Relaxed structures: Bi2AsS2

In Bi2AsS2, a fraction x of the S atoms was replaced by Se. Every composition used one cell of 10 atoms with 4 of these sites, and the atoms and the lattice relaxed.

Bi2AsS2 (C2/m), relaxed in TM (VASP):
{"group": "C2/m", "cell": {"a": 10.736, "b": 4.036, "c": 12.595, "beta": 113.07}, "sites": [["As", "4i", 0.1161, 0, 0.0074], ["Bi", "4i", 0.0842, 0, 0.3971], ["Bi", "4i", 0.2288, 0.5, 0.1684], ["S", "4i", 0.0218, 0.5, 0.234], ["S", "4i", 0.1685, 0.5, 0.5817]]}

Bi2AsS2 (C2/m), relaxed in PBEsol0 (our DFT code):
{"group": "C2/m", "cell": {"a": 10.717, "b": 4.023, "c": 12.559, "beta": 113.2}, "sites": [["As", "4i", 0.1157, 0, 0.0084], ["Bi", "4i", 0.0862, 0, 0.3966], ["Bi", "4i", 0.2267, 0.5, 0.1672], ["S", "4i", 0.0259, 0.5, 0.2355], ["S", "4i", 0.1683, 0.5, 0.5785]]}

Bi2AsS2 (C2/m), relaxed in LDA (CP2K):
{"group": "C2/m", "cell": {"a": 10.692, "b": 4.033, "c": 12.353, "beta": 113.6}, "sites": [["As", "4i", 0.1158, 0, 0.0054], ["Bi", "4i", 0.0839, 0, 0.396], ["Bi", "4i", 0.2289, 0.5, 0.1679], ["S", "4i", 0.0193, 0.5, 0.2299], ["S", "4i", 0.1674, 0.5, 0.5819]]}

Bi4As2SeS3 (Cm), relaxed in PBEsol (our DFT code):
{"group": "Cm", "cell": {"a": 10.796, "b": 4.065, "c": 12.549, "beta": 113.14}, "sites": [["As", "2a", 0.118, 0, 0.007], ["As", "2a", 0.3878, 0.5, 0.9956], ["Bi", "2a", 0.0813, 0, 0.3903], ["Bi", "2a", 0.2308, 0.5, 0.1676], ["Bi", "2a", 0.2748, 0, 0.8347], ["Bi", "2a", 0.4168, 0.5, 0.6038], ["S", "2a", 0.0219, 0.5, 0.2288], ["S", "2a", 0.3308, 0, 0.42], ["S", "2a", 0.4791, 0, 0.7672], ["Se", "2a", 0.1586, 0.5, 0.585]]}

Bi4As2SeS3 (Cm), relaxed in PBEsol0 (our DFT code):
{"group": "Cm", "cell": {"a": 10.818, "b": 4.038, "c": 12.643, "beta": 113.15}, "sites": [["As", "2a", 0.1175, 0, 0.0086], ["As", "2a", 0.3885, 0.5, 0.9933], ["Bi", "2a", 0.0837, 0, 0.3907], ["Bi", "2a", 0.2272, 0.5, 0.166], ["Bi", "2a", 0.2782, 0, 0.8357], ["Bi", "2a", 0.4141, 0.5, 0.6042], ["S", "2a", 0.027, 0.5, 0.2318], ["S", "2a", 0.3294, 0, 0.4227], ["S", "2a", 0.4747, 0, 0.7646], ["Se", "2a", 0.1598, 0.5, 0.5823]]}

Bi2AsSeS (C2/m), relaxed in PBEsol (our DFT code):
{"group": "C2/m", "cell": {"a": 10.801, "b": 4.105, "c": 12.697, "beta": 113.12}, "sites": [["As", "4i", 0.1156, 0, 0.0069], ["Bi", "4i", 0.0866, 0, 0.4028], ["Bi", "4i", 0.2285, 0.5, 0.1647], ["S", "4i", 0.1696, 0.5, 0.5815], ["Se", "4i", 0.0115, 0.5, 0.2298]]}

Bi2AsSeS (C2/m), relaxed in TM (VASP):
{"group": "C2/m", "cell": {"a": 10.855, "b": 4.092, "c": 12.811, "beta": 113.15}, "sites": [["As", "4i", 0.1155, 0, 0.0081], ["Bi", "4i", 0.0867, 0, 0.403], ["Bi", "4i", 0.2267, 0.5, 0.1653], ["S", "4i", 0.1715, 0.5, 0.5826], ["Se", "4i", 0.0123, 0.5, 0.231]]}

Bi2AsSeS (C2/m), relaxed in PBEsol0 (our DFT code):
{"group": "C2/m", "cell": {"a": 10.821, "b": 4.077, "c": 12.786, "beta": 113.07}, "sites": [["As", "4i", 0.115, 0, 0.0088], ["Bi", "4i", 0.0884, 0, 0.4026], ["Bi", "4i", 0.2242, 0.5, 0.1635], ["S", "4i", 0.1711, 0.5, 0.5791], ["Se", "4i", 0.0155, 0.5, 0.2326]]}

Bi2AsSeS (C2/m), relaxed in LDA (CP2K):
{"group": "C2/m", "cell": {"a": 10.825, "b": 4.089, "c": 12.525, "beta": 113.27}, "sites": [["As", "4i", 0.115, 0, 0.0059], ["Bi", "4i", 0.0871, 0, 0.4026], ["Bi", "4i", 0.2261, 0.5, 0.1648], ["S", "4i", 0.1714, 0.5, 0.5842], ["Se", "4i", 0.0099, 0.5, 0.2282]]}

Bi4As2Se3S (Cm), relaxed in PBEsol (our DFT code):
{"group": "Cm", "cell": {"a": 10.89, "b": 4.12, "c": 12.763, "beta": 113.12}, "sites": [["As", "2a", 0.1164, 0, 0.0065], ["As", "2a", 0.3874, 0.5, 0.9946], ["Bi", "2a", 0.0845, 0, 0.3969], ["Bi", "2a", 0.2288, 0.5, 0.1631], ["Bi", "2a", 0.2754, 0, 0.8375], ["Bi", "2a", 0.4147, 0.5, 0.5978], ["S", "2a", 0.3292, 0, 0.42], ["Se", "2a", 0.0121, 0.5, 0.226], ["Se", "2a", 0.1623, 0.5, 0.5871], ["Se", "2a", 0.489, 0, 0.7706]]}

Bi4As2Se3S (Cm), relaxed in PBEsol0 (our DFT code):
{"group": "Cm", "cell": {"a": 10.908, "b": 4.092, "c": 12.868, "beta": 113.08}, "sites": [["As", "2a", 0.1162, 0, 0.0085], ["As", "2a", 0.3882, 0.5, 0.9923], ["Bi", "2a", 0.0862, 0, 0.3969], ["Bi", "2a", 0.2246, 0.5, 0.1619], ["Bi", "2a", 0.2799, 0, 0.8385], ["Bi", "2a", 0.4124, 0.5, 0.5985], ["S", "2a", 0.3276, 0, 0.4226], ["Se", "2a", 0.0164, 0.5, 0.229], ["Se", "2a", 0.1632, 0.5, 0.584], ["Se", "2a", 0.4853, 0, 0.7678]]}

Bi2AsSe2 (C2/m), relaxed in r2SCAN (our DFT code):
{"group": "C2/m", "cell": {"a": 11.273, "b": 4.158, "c": 13.29, "beta": 112.61}, "sites": [["As", "4i", 0.1116, 0, 0.0088], ["Bi", "4i", 0.0892, 0, 0.3976], ["Bi", "4i", 0.2152, 0.5, 0.1585], ["Se", "4i", 0.0184, 0.5, 0.2326], ["Se", "4i", 0.1645, 0.5, 0.5802]]}

Bi2AsSe2 (C2/m), relaxed in PBEsol (our DFT code):
{"group": "C2/m", "cell": {"a": 10.969, "b": 4.137, "c": 12.804, "beta": 112.97}, "sites": [["As", "4i", 0.1135, 0, 0.0053], ["Bi", "4i", 0.0823, 0, 0.3961], ["Bi", "4i", 0.2245, 0.5, 0.1611], ["Se", "4i", 0.0105, 0.5, 0.2256], ["Se", "4i", 0.1643, 0.5, 0.5859]]}

Bi2AsSe2 (C2/m), relaxed in TM (VASP):
{"group": "C2/m", "cell": {"a": 11.013, "b": 4.121, "c": 12.96, "beta": 113.0}, "sites": [["As", "4i", 0.1136, 0, 0.0068], ["Bi", "4i", 0.0821, 0, 0.3966], ["Bi", "4i", 0.2227, 0.5, 0.1616], ["Se", "4i", 0.0116, 0.5, 0.2271], ["Se", "4i", 0.1663, 0.5, 0.5858]]}

Bi2AsSe2 (C2/m), relaxed in PBEsol0 (our DFT code):
{"group": "C2/m", "cell": {"a": 10.983, "b": 4.106, "c": 12.923, "beta": 112.93}, "sites": [["As", "4i", 0.1131, 0, 0.0075], ["Bi", "4i", 0.0846, 0, 0.3959], ["Bi", "4i", 0.2202, 0.5, 0.16], ["Se", "4i", 0.0146, 0.5, 0.2286], ["Se", "4i", 0.1652, 0.5, 0.5827]]}

Bi2AsSe2 (C2/m), relaxed in LDA (CP2K):
{"group": "C2/m", "cell": {"a": 11.011, "b": 4.12, "c": 12.657, "beta": 113.2}, "sites": [["As", "4i", 0.1125, 0, 0.0037], ["Bi", "4i", 0.0841, 0, 0.3962], ["Bi", "4i", 0.2221, 0.5, 0.1603], ["Se", "4i", 0.0098, 0.5, 0.2236], ["Se", "4i", 0.165, 0.5, 0.5871]]}
